Relaxed structures: Im-3m Fe(110) on Pm-3m PdCu3(110)

6 cells of Fe(110) on 2 of PdCu3(110), with [1-1-1] along [1-10]; the film is strained by +4.8% and +4.8% in the plane and −5.3% along its normal. The learned potential PET-MAD placed the film on the substrate, for up to three pairs of terminations. DFT then relaxed up to 6 Å on each side of the interface, with the rest of the substrate held and the rest of the film rigid, and the same atoms of each slab alone.

The interface (Cu30Fe36Pd10), relaxed in r2SCAN+rVV10:
76
Lattice="0 5.1834 0 -7.3305 0 0 0 0 38.4" pbc="T T F"
Cu -5.5 1.351 7.697
Cu -1.835 1.351 7.697
Cu -5.5 3.83 7.697
Cu -1.835 3.83 7.697
Cu -3.666 2.591 8.817
Cu -0.001 2.591 8.817
Pd -3.666 5.183 8.8
Pd -0.001 5.183 8.8
Cu -5.498 1.292 10.156
Cu -1.832 1.292 10.156
Cu -5.498 3.892 10.157
Cu -1.833 3.892 10.157
Cu -3.665 0 11.416
Cu 0 0 11.416
Pd -3.665 2.591 11.427
Pd 0.001 2.591 11.427
Cu -5.498 1.296 12.697
Cu -1.833 1.296 12.697
Cu -5.498 3.888 12.697
Cu -1.833 3.888 12.697
Pd -3.665 0 13.993
Pd 0 0 13.993
Cu -3.665 2.592 13.993
Cu 0 2.592 13.993
Cu -5.503 1.301 15.207
Cu -1.835 1.34 15.195
Cu -1.83 3.838 15.194
Cu -5.492 3.887 15.206
Cu -7.133 0.031 16.603
Cu -3.863 5.163 16.602
Pd -7.058 2.631 16.732
Pd -3.94 2.563 16.735
Cu -1.799 1.31 17.494
Cu -1.869 3.895 17.494
Cu -5.563 1.357 18.691
Cu -5.437 3.85 18.688
Pd -3.284 0.202 19.112
Pd -0.386 5.006 19.113
Cu -0.513 2.434 19.166
Cu -3.156 2.775 19.17
Fe -1.834 1.305 21.013
Fe -1.819 3.886 21.015
Fe -6.611 0.612 21.103
Fe -4.364 1.987 21.059
Fe -6.619 3.191 21.056
Fe -4.366 4.565 21.104
Fe -3.046 0.403 22.942
Fe -0.591 2.188 22.927
Fe -3.056 2.99 22.927
Fe -0.6 4.776 22.942
Fe -5.473 1.297 23.054
Fe -5.505 3.879 23.053
Fe -6.727 0.417 24.921
Fe -1.821 1.295 24.88
Fe -4.247 2.17 24.924
Fe -6.73 3.007 24.924
Fe -1.826 3.883 24.88
Fe -4.25 4.759 24.92
Fe -3.045 0.429 26.831
Fe -5.489 1.293 26.831
Fe -0.602 2.157 26.831
Fe -3.045 3.021 26.831
Fe -5.489 3.885 26.831
Fe -0.602 4.748 26.831
Fe -6.71 0.429 28.743
Fe -1.823 1.293 28.743
Fe -4.267 2.157 28.743
Fe -6.71 3.021 28.743
Fe -1.823 3.885 28.743
Fe -4.267 4.748 28.743
Fe -3.045 0.429 30.655
Fe -5.489 1.293 30.655
Fe -0.602 2.157 30.655
Fe -3.045 3.021 30.655
Fe -5.489 3.885 30.655
Fe -0.602 4.748 30.655

The strained slab of Im-3m Fe(110) alone (Fe36), relaxed in r2SCAN+rVV10:
36
Lattice="0 5.1834 0 -7.3305 0 0 0 0 23.04" pbc="T T F"
Fe -6.713 0.432 6.745
Fe -1.826 1.296 6.745
Fe -4.269 2.16 6.745
Fe -6.713 3.024 6.745
Fe -1.826 3.888 6.745
Fe -4.269 4.752 6.745
Fe -3.048 0.432 8.614
Fe -5.491 1.296 8.614
Fe -0.604 2.16 8.614
Fe -3.048 3.024 8.614
Fe -5.491 3.888 8.614
Fe -0.604 4.752 8.614
Fe -6.713 0.433 10.556
Fe -1.826 1.296 10.556
Fe -4.269 2.16 10.556
Fe -6.713 3.024 10.556
Fe -1.826 3.888 10.556
Fe -4.269 4.752 10.556
Fe -3.048 0.433 12.476
Fe -5.491 1.297 12.476
Fe -0.604 2.16 12.476
Fe -3.048 3.024 12.476
Fe -5.491 3.888 12.476
Fe -0.604 4.752 12.476
Fe -6.713 0.433 14.387
Fe -1.826 1.297 14.387
Fe -4.269 2.16 14.387
Fe -6.713 3.024 14.387
Fe -1.826 3.888 14.387
Fe -4.269 4.752 14.387
Fe -3.048 0.433 16.299
Fe -5.491 1.297 16.299
Fe -0.604 2.16 16.299
Fe -3.048 3.024 16.299
Fe -5.491 3.888 16.299
Fe -0.604 4.752 16.299

The interface (Cu30Fe36Pd10), relaxed in r2SCAN+rVV10:
76
Lattice="0 5.1834 0 -7.3305 0 0 0 0 38.4" pbc="T T F"
Pd -3.666 2.589 7.665
Pd -0.001 2.589 7.665
Cu -3.665 5.181 7.738
Cu 0 5.181 7.738
Cu -5.499 1.3 8.911
Cu -1.833 1.3 8.911
Cu -5.497 3.884 8.909
Cu -1.832 3.884 8.909
Pd -3.665 0 10.232
Pd 0 0 10.232
Cu -3.667 2.591 10.212
Cu -0.002 2.591 10.212
Cu -5.498 1.299 11.506
Cu -1.833 1.299 11.506
Cu -5.498 3.886 11.508
Cu -1.833 3.886 11.508
Cu -3.665 0 12.777
Cu 0 0 12.777
Pd -3.665 2.592 12.777
Pd 0 2.592 12.777
Cu -5.498 1.296 14.073
Cu -1.833 1.296 14.073
Cu -5.498 3.888 14.073
Cu -1.833 3.888 14.073
Cu 0 2.591 15.272
Pd 0 5.183 15.332
Cu -3.666 2.59 15.402
Pd -3.666 5.182 15.36
Cu -5.398 1.305 16.655
Cu -1.939 1.284 16.671
Cu -5.393 3.894 16.67
Cu -1.933 3.873 16.654
Pd -0.001 2.589 17.705
Cu 0 5.181 17.766
Cu -3.668 5.179 18.226
Pd -3.668 2.588 18.342
Cu -5.764 1.087 19.115
Cu -1.541 1.42 19.147
Cu -1.568 4.093 19.115
Cu -5.795 3.759 19.151
Fe -0.005 2.585 20.841
Fe -0.005 0.009 20.856
Fe -2.567 0.591 21.025
Fe -4.793 1.996 21.008
Fe -2.55 3.193 21.006
Fe -4.772 4.599 21.026
Fe -6.119 0.895 22.827
Fe -1.219 1.704 22.823
Fe -6.126 3.487 22.823
Fe -1.225 4.295 22.827
Fe -3.671 0.005 23.011
Fe -3.671 2.596 22.993
Fe -0.007 0.005 24.788
Fe -2.414 0.901 24.838
Fe -4.925 1.703 24.838
Fe -0.007 2.596 24.787
Fe -2.419 3.49 24.838
Fe -4.931 4.292 24.838
Fe -3.672 0.005 26.745
Fe -6.116 0.869 26.745
Fe -1.229 1.733 26.745
Fe -3.672 2.597 26.745
Fe -6.116 3.461 26.745
Fe -1.229 4.324 26.745
Fe -0.007 0.005 28.657
Fe -2.451 0.869 28.657
Fe -4.894 1.733 28.657
Fe -0.007 2.597 28.657
Fe -2.451 3.461 28.657
Fe -4.894 4.324 28.657
Fe -3.672 0.005 30.569
Fe -6.116 0.869 30.569
Fe -1.229 1.733 30.569
Fe -3.672 2.597 30.569
Fe -6.116 3.461 30.569
Fe -1.229 4.324 30.569
